Relaxed structures from a DFT study of these cases:
- MoCl5 adsorbed on a full inhibitor layer of 1,2,4-triazole (bound by triazole → C2H2N3* + ½ H2; 5.6 per nm²) on bare TiN(100)
- the reaction MoCl5 → MoCl4* + Cl* at a full inhibitor layer of 1,2,4-triazole (bound by triazole → C2H2N3* + ½ H2; 5.6 per nm²) on bare TiN(100)
- the reaction [C2H2N3]* + MoCl5 → Cl* + [C2H2N3]MoCl4* at a full inhibitor layer of 1,2,4-triazole (bound by triazole → C2H2N3* + ½ H2; 5.6 per nm²) on bare TiN(100)
- MoCl5 adsorbed on a full inhibitor layer of 1,2,4-triazole (bound by triazole → C2H2N3* + ½ H2; 5.6 per nm²), less one molecule per cell, on bare TiN(100)
- the reaction MoCl5 → MoCl4* + Cl* at a full inhibitor layer of 1,2,4-triazole (bound by triazole → C2H2N3* + ½ H2; 5.6 per nm²), less one molecule per cell, on bare TiN(100)

They can include metastable forms and reference structures, such as a clean host or a free molecule. Learned potentials proposed many of the starting structures, and made any amorphous part.

A slab (C20Cl5H20MoN110Ti80, net moment 0.9 μB), relaxed in r2SCAN+rVV10 with the first 80 atoms held:
236
Lattice="13.3585 0 0 0 13.3585 0 0 0 27.5" pbc="T T F"
N 0 0 6
N 6.679 0 6
Ti 4.676 0.668 6
Ti 11.355 0.668 6
N 2.672 1.336 6
N 9.351 1.336 6
Ti 0.668 2.004 6
Ti 7.347 2.004 6
N 5.343 2.672 6
N 12.023 2.672 6
Ti 3.34 3.34 6
Ti 10.019 3.34 6
N 1.336 4.008 6
N 8.015 4.008 6
Ti 6.011 4.676 6
Ti 12.691 4.676 6
N 4.008 5.343 6
N 10.687 5.343 6
Ti 2.004 6.011 6
Ti 8.683 6.011 6
N 0 6.679 6
N 6.679 6.679 6
Ti 4.676 7.347 6
Ti 11.355 7.347 6
N 2.672 8.015 6
N 9.351 8.015 6
Ti 0.668 8.683 6
Ti 7.347 8.683 6
N 5.343 9.351 6
N 12.023 9.351 6
Ti 3.34 10.019 6
Ti 10.019 10.019 6
N 1.336 10.687 6
N 8.015 10.687 6
Ti 6.011 11.355 6
Ti 12.691 11.355 6
N 4.008 12.023 6
N 10.687 12.023 6
Ti 2.004 12.691 6
Ti 8.683 12.691 6
Ti 0 0 8.112
Ti 6.679 0 8.112
N 4.676 0.668 8.112
N 11.355 0.668 8.112
Ti 2.672 1.336 8.112
Ti 9.351 1.336 8.112
N 0.668 2.004 8.112
N 7.347 2.004 8.112
Ti 5.343 2.672 8.112
Ti 12.023 2.672 8.112
N 3.34 3.34 8.112
N 10.019 3.34 8.112
Ti 1.336 4.008 8.112
Ti 8.015 4.008 8.112
N 6.011 4.676 8.112
N 12.691 4.676 8.112
Ti 4.008 5.343 8.112
Ti 10.687 5.343 8.112
N 2.004 6.011 8.112
N 8.683 6.011 8.112
Ti 0 6.679 8.112
Ti 6.679 6.679 8.112
N 4.676 7.347 8.112
N 11.355 7.347 8.112
Ti 2.672 8.015 8.112
Ti 9.351 8.015 8.112
N 0.668 8.683 8.112
N 7.347 8.683 8.112
Ti 5.343 9.351 8.112
Ti 12.023 9.351 8.112
N 3.34 10.019 8.112
N 10.019 10.019 8.112
Ti 1.336 10.687 8.112
Ti 8.015 10.687 8.112
N 6.011 11.355 8.112
N 12.691 11.355 8.112
Ti 4.008 12.023 8.112
Ti 10.687 12.023 8.112
N 2.004 12.691 8.112
N 8.683 12.691 8.112
Ti 4.672 0.675 10.227
Ti 11.351 0.672 10.216
Ti 0.675 2.011 10.221
Ti 7.36 1.987 10.231
N 5.355 2.67 10.248
Ti 3.354 3.347 10.222
Ti 6.027 4.674 10.217
Ti 12.692 4.674 10.24
N 4.009 5.348 10.25
N 6.686 6.673 10.248
Ti 4.668 7.349 10.213
Ti 0.668 8.678 10.247
Ti 7.342 8.672 10.222
N 5.331 9.351 10.246
Ti 3.317 10.036 10.236
Ti 10.025 10.013 10.232
Ti 6.002 11.342 10.231
Ti 12.69 11.367 10.225
N 10.679 12.022 10.247
Ti 8.667 12.676 10.224
N 0.004 0.006 10.253
N 2.675 1.341 10.257
N 9.351 1.33 10.259
N 12.022 2.675 10.253
Ti 10.02 3.344 10.255
N 1.345 4.014 10.257
N 8.026 4.002 10.262
N 10.692 5.343 10.276
Ti 1.999 6.016 10.251
Ti 8.699 6.007 10.26
N 13.357 6.677 10.271
Ti 11.354 7.349 10.253
N 2.667 8.02 10.261
N 9.35 8.012 10.266
N 12.027 9.353 10.261
N 1.325 10.695 10.267
N 8.011 10.673 10.255
N 4.003 12.03 10.262
Ti 2.004 12.699 10.254
N 6.67 13.348 10.256
N 11.343 0.667 12.196
N 0.685 2.011 12.203
N 6.024 4.673 12.203
N 4.67 7.347 12.198
N 4.665 0.72 12.274
N 7.374 1.937 12.268
N 3.405 3.372 12.264
N 12.719 4.63 12.29
N 11.339 7.394 12.31
N 0.686 8.651 12.303
N 7.296 8.652 12.269
N 10.052 10.043 12.293
N 3.304 10.076 12.274
N 6.015 11.3 12.286
N 12.662 11.41 12.27
N 8.627 12.647 12.272
Ti 0.001 0.026 12.388
Ti 9.351 1.31 12.393
Ti 2.678 1.358 12.385
Ti 5.367 2.681 12.364
Ti 12.025 2.669 12.382
N 10.028 3.323 12.431
Ti 1.365 4.013 12.379
Ti 8.035 4.002 12.383
Ti 10.69 5.346 12.404
Ti 4.023 5.357 12.366
N 2.015 6.012 12.435
N 8.682 6.01 12.438
Ti 0.005 6.665 12.397
Ti 6.681 6.664 12.36
Ti 2.666 8.015 12.388
Ti 9.342 8.015 12.39
Ti 5.326 9.341 12.362
Ti 12.025 9.36 12.379
Ti 1.315 10.715 12.395
Ti 8.004 10.655 12.376
Ti 3.991 12.039 12.383
Ti 10.674 12.024 12.367
N 1.996 12.714 12.445
Ti 6.67 13.326 12.374
N 9.68 0.546 14.407
N 12.984 0.743 14.377
N 12.385 1.983 14.362
N 2.387 2.112 14.401
N 6.097 2.992 14.373
N 1.769 3.342 14.388
N 7.334 3.598 14.369
N 4.748 5.708 14.412
N 11.41 5.705 14.439
N 5.979 6.331 14.393
N 12.657 6.289 14.435
N 3.383 8.42 14.382
N 8.959 8.712 14.415
N 4.62 9.032 14.359
N 12.701 9.73 14.403
N 8.324 9.935 14.413
N 0.553 10.39 14.424
N 4.698 12.416 14.397
N 10.294 12.67 14.367
N 5.963 12.965 14.41
C 12.204 2.305 15.646
C 5.864 2.674 15.648
C 7.73 3.592 15.641
C 4.851 9.414 15.615
C 10.373 12.268 15.638
C 13.103 0.428 15.67
C 9.452 0.775 15.704
C 2.578 1.831 15.693
C 1.642 3.689 15.672
C 4.43 5.566 15.688
C 11.075 5.606 15.727
C 6.314 6.526 15.657
C 12.958 6.484 15.721
C 9.158 8.422 15.704
C 2.985 8.492 15.652
C 12.393 9.508 15.683
C 8.201 10.271 15.7
C 0.855 10.513 15.718
C 4.358 12.291 15.679
C 6.265 13.12 15.702
H 5.76 9.909 15.915
H 10.823 11.332 15.925
H 7.2 0.179 16.038
H 3.04 0.914 16.026
H 4.954 2.2 15.975
H 11.763 3.241 15.951
H 8.67 4.009 15.96
H 1.163 4.604 15.983
H 3.531 5.095 16.046
H 0.525 6.93 16.045
H 7.22 7.008 15.982
H 9.644 7.514 16.029
H 2.048 8.093 15.998
H 11.493 8.998 15.986
H 7.748 11.196 16.02
H 3.418 11.87 15.992
H 0.167 12.852 16.003
H 8.982 1.674 16.065
H 10.132 5.201 16.057
H 1.761 10.978 16.065
N 3.856 9.11 16.45
N 12.634 1.369 16.49
N 2.144 2.786 16.516
N 6.858 3.018 16.468
N 5.377 6.063 16.5
N 8.705 9.36 16.537
N 13.303 9.983 16.537
N 5.297 12.713 16.528
N 9.852 13.14 16.5
N 12.005 6.074 16.562
Cl 6.094 8.242 18.472
Cl 4.736 3.935 18.552
Cl 7.658 5.428 18.566
Cl 3.183 6.754 18.653
Mo 5.416 6.091 18.777
Cl 5.475 6.119 21.024

A slab (C20H20N110Ti80), relaxed in r2SCAN+rVV10 with the first 80 atoms held:
230
Lattice="13.3585 0 0 0 13.3585 0 0 0 25" pbc="T T F"
N 0 0 6
N 6.679 0 6
Ti 4.676 0.668 6
Ti 11.355 0.668 6
N 2.672 1.336 6
N 9.351 1.336 6
Ti 0.668 2.004 6
Ti 7.347 2.004 6
N 5.343 2.672 6
N 12.023 2.672 6
Ti 3.34 3.34 6
Ti 10.019 3.34 6
N 1.336 4.008 6
N 8.015 4.008 6
Ti 6.011 4.676 6
Ti 12.691 4.676 6
N 4.008 5.343 6
N 10.687 5.343 6
Ti 2.004 6.011 6
Ti 8.683 6.011 6
N 0 6.679 6
N 6.679 6.679 6
Ti 4.676 7.347 6
Ti 11.355 7.347 6
N 2.672 8.015 6
N 9.351 8.015 6
Ti 0.668 8.683 6
Ti 7.347 8.683 6
N 5.343 9.351 6
N 12.023 9.351 6
Ti 3.34 10.019 6
Ti 10.019 10.019 6
N 1.336 10.687 6
N 8.015 10.687 6
Ti 6.011 11.355 6
Ti 12.691 11.355 6
N 4.008 12.023 6
N 10.687 12.023 6
Ti 2.004 12.691 6
Ti 8.683 12.691 6
Ti 0 0 8.112
Ti 6.679 0 8.112
N 4.676 0.668 8.112
N 11.355 0.668 8.112
Ti 2.672 1.336 8.112
Ti 9.351 1.336 8.112
N 0.668 2.004 8.112
N 7.347 2.004 8.112
Ti 5.343 2.672 8.112
Ti 12.023 2.672 8.112
N 3.34 3.34 8.112
N 10.019 3.34 8.112
Ti 1.336 4.008 8.112
Ti 8.015 4.008 8.112
N 6.011 4.676 8.112
N 12.691 4.676 8.112
Ti 4.008 5.343 8.112
Ti 10.687 5.343 8.112
N 2.004 6.011 8.112
N 8.683 6.011 8.112
Ti 0 6.679 8.112
Ti 6.679 6.679 8.112
N 4.676 7.347 8.112
N 11.355 7.347 8.112
Ti 2.672 8.015 8.112
Ti 9.351 8.015 8.112
N 0.668 8.683 8.112
N 7.347 8.683 8.112
Ti 5.343 9.351 8.112
Ti 12.023 9.351 8.112
N 3.34 10.019 8.112
N 10.019 10.019 8.112
Ti 1.336 10.687 8.112
Ti 8.015 10.687 8.112
N 6.011 11.355 8.112
N 12.691 11.355 8.112
Ti 4.008 12.023 8.112
Ti 10.687 12.023 8.112
N 2.004 12.691 8.112
N 8.683 12.691 8.112
Ti 4.672 0.674 10.228
Ti 11.351 0.671 10.215
Ti 0.675 2.011 10.219
Ti 7.359 1.989 10.231
N 5.355 2.669 10.25
Ti 3.355 3.348 10.223
Ti 6.026 4.673 10.217
Ti 12.692 4.674 10.24
Ti 2 6.017 10.25
N 6.686 6.673 10.25
Ti 4.668 7.349 10.214
Ti 0.668 8.679 10.246
Ti 7.34 8.671 10.223
N 5.332 9.352 10.248
Ti 3.319 10.034 10.236
Ti 10.024 10.014 10.232
Ti 6.002 11.342 10.231
Ti 12.69 11.367 10.225
N 10.679 12.022 10.247
Ti 8.667 12.677 10.224
N 0.004 0.006 10.252
N 2.676 1.341 10.257
N 9.351 1.331 10.257
N 12.022 2.675 10.252
Ti 10.02 3.343 10.255
N 1.345 4.015 10.256
N 8.026 4.001 10.263
N 4.009 5.348 10.251
N 10.691 5.343 10.275
Ti 8.697 6.006 10.259
N -0.001 6.678 10.27
Ti 11.355 7.349 10.252
N 2.666 8.02 10.261
N 9.349 8.012 10.265
N 12.026 9.354 10.259
N 1.326 10.695 10.266
N 8.01 10.674 10.255
N 4.003 12.03 10.262
Ti 2.005 12.698 10.254
N 6.671 13.349 10.256
N 11.343 0.666 12.195
N 0.684 2.012 12.201
N 6.027 4.665 12.198
N 4.667 7.355 12.193
N 4.664 0.719 12.276
N 7.372 1.939 12.272
N 3.406 3.374 12.266
N 12.719 4.629 12.29
N 11.339 7.394 12.31
N 0.685 8.651 12.303
N 7.295 8.651 12.271
N 10.053 10.044 12.291
N 3.305 10.074 12.278
N 6.017 11.3 12.286
N 12.662 11.411 12.272
N 8.626 12.647 12.272
Ti 0.001 0.024 12.383
Ti 9.351 1.311 12.387
Ti 2.679 1.356 12.382
Ti 5.371 2.68 12.373
Ti 12.026 2.666 12.38
N 10.029 3.323 12.432
Ti 1.363 4.011 12.377
Ti 8.034 3.996 12.387
Ti 10.692 5.343 12.4
Ti 4.022 5.356 12.383
N 2.015 6.012 12.435
N 8.682 6.01 12.437
Ti 0.004 6.668 12.392
Ti 6.681 6.665 12.377
Ti 2.668 8.022 12.391
Ti 9.344 8.016 12.387
Ti 5.323 9.342 12.37
Ti 12.024 9.363 12.377
Ti 1.314 10.714 12.393
Ti 8.005 10.659 12.372
Ti 3.993 12.036 12.382
Ti 10.674 12.026 12.368
N 1.997 12.713 12.443
Ti 6.668 13.329 12.374
N 9.672 0.556 14.4
N 12.989 0.735 14.373
N 12.385 1.971 14.363
N 2.386 2.104 14.398
N 6.101 2.989 14.397
N 1.762 3.33 14.387
N 7.338 3.592 14.384
N 4.747 5.707 14.371
N 11.417 5.696 14.436
N 5.976 6.327 14.357
N 12.655 6.296 14.434
N 3.379 8.43 14.394
N 8.968 8.72 14.411
N 4.618 9.034 14.38
N 12.695 9.738 14.405
N 8.329 9.94 14.413
N 0.556 10.38 14.427
N 4.704 12.401 14.398
N 10.287 12.682 14.374
N 5.956 12.976 14.412
C 12.21 2.29 15.648
C 6.293 6.516 15.64
C 10.357 12.29 15.648
C 13.117 0.417 15.664
C 9.433 0.797 15.691
C 2.594 1.829 15.689
C 5.841 2.746 15.685
C 1.646 3.68 15.67
C 7.707 3.659 15.662
C 4.438 5.573 15.663
C 11.083 5.59 15.722
C 12.95 6.498 15.719
C 3.01 8.425 15.675
C 9.148 8.415 15.698
C 4.88 9.335 15.654
C 12.388 9.511 15.683
C 8.185 10.262 15.701
C 0.867 10.484 15.719
C 4.368 12.259 15.679
C 6.255 13.136 15.703
H 7.204 7.006 15.947
H 10.807 11.357 15.946
H 7.18 0.215 16.04
H 3.066 0.916 16.019
H 8.96 1.702 16.037
H 4.925 2.289 16.02
H 11.766 3.223 15.958
H 8.645 4.089 15.969
H 1.161 4.594 15.978
H 3.53 5.096 15.997
H 10.149 5.161 16.046
H 0.505 6.969 16.04
H 9.637 7.507 16.015
H 2.072 8.018 16.009
H 11.48 9.013 15.985
H 5.798 9.808 15.964
H 7.724 11.182 16.024
H 3.438 11.815 15.99
H 0.188 12.841 15.991
H 1.783 10.932 16.065
N 12.649 1.354 16.489
N 2.165 2.786 16.513
N 6.818 3.137 16.507
N 5.368 6.061 16.485
N 3.903 8.985 16.493
N 8.676 9.341 16.537
N 13.31 9.962 16.538
N 5.297 12.702 16.529
N 9.827 13.169 16.5
N 12.004 6.073 16.561

A slab (C20Cl5H20MoN110Ti80, net moment 1.8 μB), relaxed in r2SCAN+rVV10 with the first 80 atoms held:
236
Lattice="13.3585 0 0 0 13.3585 0 0 0 27.5" pbc="T T F"
N 0 0 6
N 6.679 0 6
Ti 4.676 0.668 6
Ti 11.355 0.668 6
N 2.672 1.336 6
N 9.351 1.336 6
Ti 0.668 2.004 6
Ti 7.347 2.004 6
N 5.343 2.672 6
N 12.023 2.672 6
Ti 3.34 3.34 6
Ti 10.019 3.34 6
N 1.336 4.008 6
N 8.015 4.008 6
Ti 6.011 4.676 6
Ti 12.691 4.676 6
N 4.008 5.343 6
N 10.687 5.343 6
Ti 2.004 6.011 6
Ti 8.683 6.011 6
N 0 6.679 6
N 6.679 6.679 6
Ti 4.676 7.347 6
Ti 11.355 7.347 6
N 2.672 8.015 6
N 9.351 8.015 6
Ti 0.668 8.683 6
Ti 7.347 8.683 6
N 5.343 9.351 6
N 12.023 9.351 6
Ti 3.34 10.019 6
Ti 10.019 10.019 6
N 1.336 10.687 6
N 8.015 10.687 6
Ti 6.011 11.355 6
Ti 12.691 11.355 6
N 4.008 12.023 6
N 10.687 12.023 6
Ti 2.004 12.691 6
Ti 8.683 12.691 6
Ti 0 0 8.112
Ti 6.679 0 8.112
N 4.676 0.668 8.112
N 11.355 0.668 8.112
Ti 2.672 1.336 8.112
Ti 9.351 1.336 8.112
N 0.668 2.004 8.112
N 7.347 2.004 8.112
Ti 5.343 2.672 8.112
Ti 12.023 2.672 8.112
N 3.34 3.34 8.112
N 10.019 3.34 8.112
Ti 1.336 4.008 8.112
Ti 8.015 4.008 8.112
N 6.011 4.676 8.112
N 12.691 4.676 8.112
Ti 4.008 5.343 8.112
Ti 10.687 5.343 8.112
N 2.004 6.011 8.112
N 8.683 6.011 8.112
Ti 0 6.679 8.112
Ti 6.679 6.679 8.112
N 4.676 7.347 8.112
N 11.355 7.347 8.112
Ti 2.672 8.015 8.112
Ti 9.351 8.015 8.112
N 0.668 8.683 8.112
N 7.347 8.683 8.112
Ti 5.343 9.351 8.112
Ti 12.023 9.351 8.112
N 3.34 10.019 8.112
N 10.019 10.019 8.112
Ti 1.336 10.687 8.112
Ti 8.015 10.687 8.112
N 6.011 11.355 8.112
N 12.691 11.355 8.112
Ti 4.008 12.023 8.112
Ti 10.687 12.023 8.112
N 2.004 12.691 8.112
N 8.683 12.691 8.112
N 0.004 0.005 10.245
Ti 4.663 0.647 10.246
Ti 11.348 0.668 10.208
Ti 0.677 2.012 10.217
Ti 7.359 1.991 10.23
N 12.024 2.676 10.249
Ti 3.362 3.351 10.219
Ti 6.026 4.674 10.218
Ti 12.693 4.676 10.239
N 4.008 5.35 10.247
Ti 4.665 7.354 10.22
Ti 7.338 8.672 10.225
N 12.026 9.35 10.239
Ti 10.023 10.013 10.227
Ti 5.983 11.346 10.239
Ti 12.719 11.357 10.234
N 10.689 12.016 10.244
Ti 2.011 12.68 10.246
Ti 8.666 12.675 10.223
N 6.673 13.35 10.234
N 2.679 1.34 10.251
N 9.354 1.33 10.256
N 5.353 2.66 10.257
Ti 10.022 3.344 10.254
N 1.346 4.015 10.256
N 8.026 4.001 10.26
N 10.691 5.343 10.272
Ti 1.995 6.015 10.25
Ti 8.694 6.005 10.258
N 0.001 6.685 10.274
N 6.682 6.673 10.252
Ti 11.356 7.346 10.253
N 2.666 8.025 10.264
N 9.346 8.01 10.263
Ti 0.678 8.697 10.254
N 5.327 9.354 10.256
Ti 3.309 10.059 10.263
N 1.328 10.694 10.271
N 8.003 10.676 10.257
N 4.005 12.03 10.281
N 11.356 0.663 12.184
N 0.686 2.015 12.197
N 6.026 4.661 12.204
N 4.666 7.352 12.197
N 3.314 10.067 12.238
N 4.654 0.675 12.342
N 7.379 1.947 12.264
N 3.408 3.369 12.258
N 12.719 4.633 12.292
N 11.332 7.382 12.302
N 0.693 8.691 12.334
N 7.284 8.654 12.266
Ti 12.008 9.344 12.344
N 10.036 10.034 12.287
N 5.988 11.319 12.324
N 12.702 11.391 12.32
N 8.649 12.652 12.268
N 1.964 12.759 12.275
Ti 6.692 13.35 12.329
Ti 13.339 0.031 12.369
Ti 9.378 1.304 12.388
Ti 2.683 1.358 12.362
Ti 5.375 2.693 12.377
Ti 12.032 2.68 12.374
N 10.033 3.32 12.429
Ti 1.366 4.006 12.377
Ti 8.043 3.98 12.385
Ti 4.011 5.361 12.376
Ti 10.685 5.354 12.399
N 2.011 6.016 12.436
N 8.677 6.007 12.437
Ti 0.001 6.647 12.393
Ti 6.675 6.648 12.384
Ti 2.657 8.025 12.387
Ti 9.324 8.015 12.384
Ti 5.325 9.337 12.379
Ti 8.018 10.666 12.365
Ti 10.658 12.005 12.35
Ti 4.035 12.038 12.728
Ti 1.276 10.709 12.764
N 10.305 12.621 14.348
N 9.807 0.545 14.402
N 12.99 0.741 14.364
N 12.422 1.995 14.359
N 2.403 2.07 14.369
N 6.104 3.027 14.408
N 1.79 3.302 14.396
N 7.373 3.558 14.386
N 4.704 5.718 14.363
N 11.404 5.712 14.441
N 12.671 6.248 14.438
N 5.956 6.29 14.375
N 3.344 8.441 14.384
N 8.872 8.695 14.409
N 4.596 9.013 14.391
N 12.396 9.509 14.412
N 8.327 9.959 14.407
N 6.345 13.164 14.441
N 0.206 10.189 14.617
Cl 2.581 11.565 14.626
N 5.163 12.498 14.626
C 6.802 0.105 15.647
C 13.25 0.478 15.648
C 2.689 1.785 15.641
C 12.4 2.376 15.638
C 4.347 5.625 15.645
C 11.978 9.13 15.618
C 10.553 12.272 15.612
C 9.832 0.863 15.698
C 5.816 2.856 15.701
C 1.759 3.644 15.686
C 7.737 3.645 15.666
C 11.091 5.568 15.73
C 13.006 6.367 15.723
C 6.238 6.483 15.666
C 8.924 8.341 15.694
C 2.947 8.457 15.657
C 4.842 9.308 15.67
C 8.122 10.259 15.692
H 7.702 0.655 15.836
H 11.089 8.55 15.767
H 3.164 0.862 15.933
H 10.951 11.307 15.885
C 4.999 12.409 15.942
H 4.871 2.472 16.048
H 12.02 3.336 15.95
H 8.699 4.025 15.964
H 1.292 4.552 16.03
H 3.409 5.201 15.955
H 0.595 6.766 16.043
H 7.155 6.935 16
H 9.315 7.387 16.012
H 1.985 8.085 15.967
H 5.772 9.741 16.001
C 0.38 10.186 15.951
H 7.718 11.206 16.014
H 0.338 12.907 15.964
H 9.51 1.826 16.066
H 10.143 5.174 16.054
H 1.223 10.639 16.443
H 4.183 11.906 16.43
N 12.9 1.465 16.471
N 2.322 2.743 16.493
N 6.808 3.218 16.519
N 5.269 6.086 16.488
N 3.838 8.991 16.491
N 8.476 9.279 16.53
N 10.263 13.235 16.486
N 12.055 5.956 16.567
N 12.778 9.538 16.605
N 5.998 12.999 16.616
Cl 4.098 0.818 18.639
Cl 8.013 0.772 18.637
Cl 6.006 10.828 18.702
Mo 6.054 13.072 18.887
Cl 6.043 13.121 21.159

A slab (C18Cl5H18MoN107Ti80, net moment 1.1 μB), relaxed in r2SCAN+rVV10 with the first 80 atoms held:
229
Lattice="13.3585 0 0 0 13.3585 0 0 0 27.5" pbc="T T F"
N 0 0 6
N 6.679 0 6
Ti 4.676 0.668 6
Ti 11.355 0.668 6
N 2.672 1.336 6
N 9.351 1.336 6
Ti 0.668 2.004 6
Ti 7.347 2.004 6
N 5.343 2.672 6
N 12.023 2.672 6
Ti 3.34 3.34 6
Ti 10.019 3.34 6
N 1.336 4.008 6
N 8.015 4.008 6
Ti 6.011 4.676 6
Ti 12.691 4.676 6
N 4.008 5.343 6
N 10.687 5.343 6
Ti 2.004 6.011 6
Ti 8.683 6.011 6
N 0 6.679 6
N 6.679 6.679 6
Ti 4.676 7.347 6
Ti 11.355 7.347 6
N 2.672 8.015 6
N 9.351 8.015 6
Ti 0.668 8.683 6
Ti 7.347 8.683 6
N 5.343 9.351 6
N 12.023 9.351 6
Ti 3.34 10.019 6
Ti 10.019 10.019 6
N 1.336 10.687 6
N 8.015 10.687 6
Ti 6.011 11.355 6
Ti 12.691 11.355 6
N 4.008 12.023 6
N 10.687 12.023 6
Ti 2.004 12.691 6
Ti 8.683 12.691 6
Ti 0 0 8.112
Ti 6.679 0 8.112
N 4.676 0.668 8.112
N 11.355 0.668 8.112
Ti 2.672 1.336 8.112
Ti 9.351 1.336 8.112
N 0.668 2.004 8.112
N 7.347 2.004 8.112
Ti 5.343 2.672 8.112
Ti 12.023 2.672 8.112
N 3.34 3.34 8.112
N 10.019 3.34 8.112
Ti 1.336 4.008 8.112
Ti 8.015 4.008 8.112
N 6.011 4.676 8.112
N 12.691 4.676 8.112
Ti 4.008 5.343 8.112
Ti 10.687 5.343 8.112
N 2.004 6.011 8.112
N 8.683 6.011 8.112
Ti 0 6.679 8.112
Ti 6.679 6.679 8.112
N 4.676 7.347 8.112
N 11.355 7.347 8.112
Ti 2.672 8.015 8.112
Ti 9.351 8.015 8.112
N 0.668 8.683 8.112
N 7.347 8.683 8.112
Ti 5.343 9.351 8.112
Ti 12.023 9.351 8.112
N 3.34 10.019 8.112
N 10.019 10.019 8.112
Ti 1.336 10.687 8.112
Ti 8.015 10.687 8.112
N 6.011 11.355 8.112
N 12.691 11.355 8.112
Ti 4.008 12.023 8.112
Ti 10.687 12.023 8.112
N 2.004 12.691 8.112
N 8.683 12.691 8.112
Ti 4.667 0.666 10.236
Ti 11.35 0.67 10.218
Ti 0.676 2.011 10.224
Ti 7.355 1.991 10.234
Ti 3.359 3.349 10.224
Ti 6.028 4.673 10.218
Ti 12.689 4.669 10.24
N 4.008 5.345 10.243
Ti 1.988 5.995 10.241
N 6.687 6.675 10.245
Ti 4.679 7.327 10.195
N 2.664 8.019 10.24
Ti 0.642 8.684 10.226
Ti 7.366 8.669 10.212
N 5.334 9.354 10.23
Ti 10.03 10.022 10.234
Ti 3.308 10.057 10.243
Ti 6.015 11.369 10.217
Ti 12.699 11.368 10.235
Ti 8.669 12.679 10.226
N 0.006 0.004 10.253
N 6.672 0 10.258
N 2.676 1.339 10.259
N 9.35 1.334 10.255
N 5.354 2.669 10.256
N 12.021 2.673 10.258
Ti 10.021 3.346 10.254
N 1.344 4.007 10.259
N 8.025 4.003 10.266
N 10.691 5.343 10.281
Ti 8.693 6.005 10.265
N 13.352 6.675 10.261
Ti 11.346 7.346 10.251
N 9.354 8.013 10.266
N 12.02 9.356 10.26
N 1.326 10.692 10.272
N 8.015 10.677 10.253
N 4.005 12.029 10.267
N 10.681 12.024 10.256
Ti 2.007 12.692 10.253
N 11.344 0.666 12.199
N 0.686 2.008 12.206
N 6.014 4.69 12.21
N 4.648 7.393 12.226
Ti 2.662 8.018 12.227
Ti 5.322 9.35 12.205
N 4.661 0.714 12.29
N 7.367 1.952 12.288
N 3.404 3.373 12.268
N 12.723 4.625 12.289
Ti 4.016 5.359 12.344
Ti 6.675 6.676 12.348
N 11.335 7.395 12.305
N 0.675 8.643 12.275
N 7.296 8.656 12.252
N 10.049 10.051 12.3
N 6.026 11.306 12.267
N 12.669 11.41 12.288
N 8.626 12.65 12.269
Ti 0.009 0.009 12.382
Ti 9.345 1.33 12.378
Ti 2.686 1.354 12.385
Ti 5.373 2.682 12.382
Ti 12.032 2.657 12.393
N 10.03 3.326 12.434
Ti 1.364 4.008 12.389
Ti 8.03 4.009 12.392
Ti 10.693 5.341 12.414
N 2.011 6.016 12.413
N 8.681 6.014 12.443
Ti 0.004 6.673 12.382
Ti 9.344 8.016 12.392
Ti 12.022 9.371 12.382
N 3.334 10.01 12.411
Ti 1.33 10.687 12.408
Ti 8.006 10.658 12.375
Ti 3.998 12.013 12.397
Ti 10.666 12.039 12.386
N 2.002 12.701 12.434
Ti 6.662 13.332 12.383
N 9.637 0.617 14.375
N 13.005 0.692 14.364
N 12.403 1.93 14.38
N 2.391 2.089 14.392
N 6.086 3.05 14.413
N 1.781 3.323 14.407
N 7.307 3.686 14.389
N 11.466 5.691 14.447
N 4.674 5.819 14.376
N 12.685 6.331 14.403
N 5.897 6.46 14.384
N 8.954 8.709 14.408
N 12.692 9.735 14.401
N 8.275 9.909 14.415
N 0.607 10.263 14.436
N 4.742 12.313 14.406
N 10.237 12.737 14.404
N 5.945 12.987 14.417
C 13.122 0.336 15.645
C 9.344 0.901 15.645
C 4.158 5.994 15.58
C 6.029 6.983 15.592
C 2.597 1.779 15.675
C 12.218 2.211 15.673
C 5.707 3.064 15.694
C 1.673 3.646 15.7
C 7.546 4.036 15.653
C 11.202 5.552 15.748
C 13.037 6.533 15.674
C 9.114 8.386 15.694
C 12.347 9.552 15.678
C 8.074 10.195 15.705
C 0.918 10.328 15.734
C 4.4 12.182 15.689
C 10.241 12.38 15.692
C 6.202 13.223 15.707
H 8.873 1.83 15.934
H 8.426 4.588 15.942
H 3.209 5.601 15.899
H 6.877 7.558 15.927
H 0.192 12.75 15.947
H 7.084 0.383 16.041
H 3.069 0.859 15.982
H 4.777 2.64 16.036
H 11.775 3.136 16.006
H 1.196 4.555 16.037
H 0.595 7.034 15.959
H 9.624 7.487 16.006
H 11.393 9.142 15.968
H 7.548 11.079 16.034
H 10.663 11.45 16.037
H 3.507 11.668 16.001
H 10.313 5.061 16.111
H 1.879 10.659 16.09
N 4.969 6.713 16.367
N 12.648 1.25 16.491
N 2.179 2.723 16.521
N 6.589 3.661 16.502
N 12.143 6.059 16.548
N 8.587 9.28 16.534
N 13.297 9.913 16.541
N 5.272 12.737 16.532
N 9.689 13.292 16.496
Cl 5.134 9.473 17.464
Cl 2.403 7.889 17.559
Mo 4.552 7.434 18.453
Cl 3.903 5.261 18.722
Cl 6.792 7.036 18.787
Cl 4.118 8.109 20.538
